Relaxed crystal structures

Li3Rh2Ge (P-3m1), relaxed in r2SCAN:
{"group": "P-3m1", "cell": {"a": 4.19, "c": 5.222}, "sites": [["Ge", "1a", 0, 0, 0], ["Rh", "2d", "1/3", "2/3", 0.1384], ["Li", "2d", "1/3", "2/3", 0.6538], ["Li", "1b", 0, 0, 0.5]]}

CoAl4Ge (I4/mcm), relaxed in PBEsol:
{"group": "I4/mcm", "cell": {"a": 6.202, "c": 9.55}, "sites": [["Co", "4a", 0, 0, 0.25], ["Ge", "4c", 0, 0, 0], ["Al", "16l", 0.3463, 0.8463, 0.145]]}

Ni5Ag7Zn2Al2Ge2 (P4/mmm), relaxed in r2SCAN:
{"group": "P4/mmm", "cell": {"a": 2.881, "c": 31.138}, "sites": [["Ni", "1a", 0, 0, 0], ["Al", "2h", 0.5, 0.5, 0.0456], ["Ni", "2g", 0, 0, 0.0897], ["Zn", "2h", 0.5, 0.5, 0.1362], ["Ni", "2g", 0, 0, 0.1841], ["Ge", "2h", 0.5, 0.5, 0.2285], ["Ag", "2g", 0, 0, 0.3], ["Ag", "2h", 0.5, 0.5, 0.3671], ["Ag", "2g", 0, 0, 0.4335], ["Ag", "1d", 0.5, 0.5, 0.5]]}

Ni5Ag7Zn2Al2Ge2 (P4/mmm), relaxed in r2SCAN:
{"group": "P4/mmm", "cell": {"a": 2.906, "c": 30.09}, "sites": [["Ni", "1a", 0, 0, 0], ["Al", "2h", 0.5, 0.5, 0.0465], ["Ni", "2g", 0, 0, 0.0942], ["Ge", "2h", 0.5, 0.5, 0.1414], ["Ni", "2g", 0, 0, 0.1848], ["Zn", "2h", 0.5, 0.5, 0.2355], ["Ag", "2g", 0, 0, 0.2955], ["Ag", "2h", 0.5, 0.5, 0.3642], ["Ag", "2g", 0, 0, 0.4321], ["Ag", "1d", 0.5, 0.5, 0.5]]}

Ru6Ag5Zn2Al2Ge3 (P4/mmm), relaxed in r2SCAN:
{"group": "P4/mmm", "cell": {"a": 2.991, "c": 29.165}, "sites": [["Ge", "1a", 0, 0, 0], ["Ru", "2h", 0.5, 0.5, 0.05], ["Al", "2g", 0, 0, 0.1023], ["Ru", "2h", 0.5, 0.5, 0.1546], ["Ge", "2g", 0, 0, 0.205], ["Ru", "2h", 0.5, 0.5, 0.2533], ["Zn", "2g", 0, 0, 0.3069], ["Ag", "2h", 0.5, 0.5, 0.3651], ["Ag", "2g", 0, 0, 0.4328], ["Ag", "1d", 0.5, 0.5, 0.5]]}

Co2Ni3Ag7Al4Ge2 (P4/mmm), relaxed in r2SCAN:
{"group": "P4/mmm", "cell": {"a": 2.876, "c": 31.136}, "sites": [["Ni", "1a", 0, 0, 0], ["Al", "2h", 0.5, 0.5, 0.0458], ["Ni", "2g", 0, 0, 0.0919], ["Al", "2h", 0.5, 0.5, 0.1377], ["Co", "2g", 0, 0, 0.1844], ["Ge", "2h", 0.5, 0.5, 0.2285], ["Ag", "2g", 0, 0, 0.2994], ["Ag", "2h", 0.5, 0.5, 0.3667], ["Ag", "2g", 0, 0, 0.4333], ["Ag", "1d", 0.5, 0.5, 0.5]]}

Ru6Ag7Ge2Si3 (P4/mmm), relaxed in r2SCAN:
{"group": "P4/mmm", "cell": {"a": 2.936, "c": 30.65}, "sites": [["Si", "1a", 0, 0, 0], ["Ru", "2h", 0.5, 0.5, 0.0468], ["Ge", "2g", 0, 0, 0.0983], ["Ru", "2h", 0.5, 0.5, 0.1465], ["Si", "2g", 0, 0, 0.1973], ["Ru", "2h", 0.5, 0.5, 0.2384], ["Ag", "2g", 0, 0, 0.3039], ["Ag", "2h", 0.5, 0.5, 0.3686], ["Ag", "2g", 0, 0, 0.4342], ["Ag", "1d", 0.5, 0.5, 0.5]]}

Li2Ru6Ag5Ge2Si3 (P4/mmm), relaxed in r2SCAN:
{"group": "P4/mmm", "cell": {"a": 2.955, "c": 28.891}, "sites": [["Si", "1a", 0, 0, 0], ["Ru", "2h", 0.5, 0.5, 0.0494], ["Ge", "2g", 0, 0, 0.1041], ["Ru", "2h", 0.5, 0.5, 0.1546], ["Si", "2g", 0, 0, 0.2096], ["Ru", "2h", 0.5, 0.5, 0.2518], ["Li", "2g", 0, 0, 0.3054], ["Ag", "2h", 0.5, 0.5, 0.3619], ["Ag", "2g", 0, 0, 0.4312], ["Ag", "1d", 0.5, 0.5, 0.5]]}

Ru6Au7Ge2Si3 (P4/mmm), relaxed in r2SCAN:
{"group": "P4/mmm", "cell": {"a": 2.938, "c": 30.781}, "sites": [["Si", "1a", 0, 0, 0], ["Ru", "2h", 0.5, 0.5, 0.0466], ["Ge", "2g", 0, 0, 0.0977], ["Ru", "2h", 0.5, 0.5, 0.1459], ["Si", "2g", 0, 0, 0.196], ["Ru", "2h", 0.5, 0.5, 0.2375], ["Au", "2g", 0, 0, 0.3024], ["Au", "2h", 0.5, 0.5, 0.3679], ["Au", "2g", 0, 0, 0.4339], ["Au", "1d", 0.5, 0.5, 0.5]]}

Ru6Ag6ZnAlGe2Si2 (P4mm), relaxed in PBEsol:
{"group": "P4mm", "cell": {"a": 2.944, "c": 29.614}, "sites": [["Al", "1a", 0, 0, -0.0008], ["Ru", "1b", 0.5, 0.5, 0.0514], ["Ge", "1a", 0, 0, 0.0999], ["Ru", "1b", 0.5, 0.5, 0.1522], ["Si", "1a", 0, 0, 0.2029], ["Ru", "1b", 0.5, 0.5, 0.2471], ["Zn", "1a", 0, 0, 0.3012], ["Ag", "1b", 0.5, 0.5, 0.3585], ["Ag", "1a", 0, 0, 0.425], ["Ag", "1b", 0.5, 0.5, 0.4908], ["Ag", "1a", 0, 0, 0.5565], ["Ag", "1b", 0.5, 0.5, 0.6221], ["Ag", "1a", 0, 0, 0.6869], ["Ru", "1b", 0.5, 0.5, 0.7522], ["Si", "1a", 0, 0, 0.7956], ["Ru", "1b", 0.5, 0.5, 0.8463], ["Ge", "1a", 0, 0, 0.8987], ["Ru", "1b", 0.5, 0.5, 0.947]]}

Ru4Pd2Ag7Zn2Ge3 (P4/mmm), relaxed in PBEsol:
{"group": "P4/mmm", "cell": {"a": 2.974, "c": 30.124}, "sites": [["Ge", "1a", 0, 0, 0], ["Ru", "2h", 0.5, 0.5, 0.0493], ["Ge", "2g", 0, 0, 0.1019], ["Ru", "2h", 0.5, 0.5, 0.1466], ["Zn", "2g", 0, 0, 0.2004], ["Pd", "2h", 0.5, 0.5, 0.249], ["Ag", "2g", 0, 0, 0.3103], ["Ag", "2h", 0.5, 0.5, 0.373], ["Ag", "2g", 0, 0, 0.4365], ["Ag", "1d", 0.5, 0.5, 0.5]]}

Ru4Pd2Ag7Zn2Ge2Si (P4/mmm), relaxed in PBEsol:
{"group": "P4/mmm", "cell": {"a": 2.951, "c": 30.32}, "sites": [["Si", "1a", 0, 0, 0], ["Ru", "2h", 0.5, 0.5, 0.0468], ["Ge", "2g", 0, 0, 0.0997], ["Ru", "2h", 0.5, 0.5, 0.1444], ["Zn", "2g", 0, 0, 0.1984], ["Pd", "2h", 0.5, 0.5, 0.2474], ["Ag", "2g", 0, 0, 0.3091], ["Ag", "2h", 0.5, 0.5, 0.3722], ["Ag", "2g", 0, 0, 0.4361], ["Ag", "1d", 0.5, 0.5, 0.5]]}

Ru4RhPdAg6Zn3Ge2Si (P4mm), relaxed in PBEsol:
{"group": "P4mm", "cell": {"a": 2.955, "c": 29.689}, "sites": [["Si", "1a", 0, 0, 0.0003], ["Ru", "1b", 0.5, 0.5, 0.0479], ["Ge", "1a", 0, 0, 0.1021], ["Ru", "1b", 0.5, 0.5, 0.1477], ["Zn", "1a", 0, 0, 0.2026], ["Rh", "1b", 0.5, 0.5, 0.2528], ["Zn", "1a", 0, 0, 0.3017], ["Ag", "1b", 0.5, 0.5, 0.3591], ["Ag", "1a", 0, 0, 0.4252], ["Ag", "1b", 0.5, 0.5, 0.4905], ["Ag", "1a", 0, 0, 0.5556], ["Ag", "1b", 0.5, 0.5, 0.6206], ["Ag", "1a", 0, 0, 0.685], ["Pd", "1b", 0.5, 0.5, 0.7478], ["Zn", "1a", 0, 0, 0.7978], ["Ru", "1b", 0.5, 0.5, 0.8529], ["Ge", "1a", 0, 0, 0.8985], ["Ru", "1b", 0.5, 0.5, 0.9524]]}

Ru4RhPdAg6Zn3Ge2Si (P4mm), relaxed in r2SCAN:
{"group": "P4mm", "cell": {"a": 2.97, "c": 29.989}, "sites": [["Ge", "1a", 0, 0, 0], ["Ru", "1b", 0.5, 0.5, 0.0501], ["Si", "1a", 0, 0, 0.1013], ["Ru", "1b", 0.5, 0.5, 0.1437], ["Zn", "1a", 0, 0, 0.1982], ["Rh", "1b", 0.5, 0.5, 0.2481], ["Zn", "1a", 0, 0, 0.2963], ["Ag", "1b", 0.5, 0.5, 0.3544], ["Ag", "1a", 0, 0, 0.4212], ["Ag", "1b", 0.5, 0.5, 0.4872], ["Ag", "1a", 0, 0, 0.5532], ["Ag", "1b", 0.5, 0.5, 0.619], ["Ag", "1a", 0, 0, 0.6842], ["Pd", "1b", 0.5, 0.5, 0.7476], ["Zn", "1a", 0, 0, 0.7972], ["Ru", "1b", 0.5, 0.5, 0.852], ["Ge", "1a", 0, 0, 0.8969], ["Ru", "1b", 0.5, 0.5, 0.9502]]}
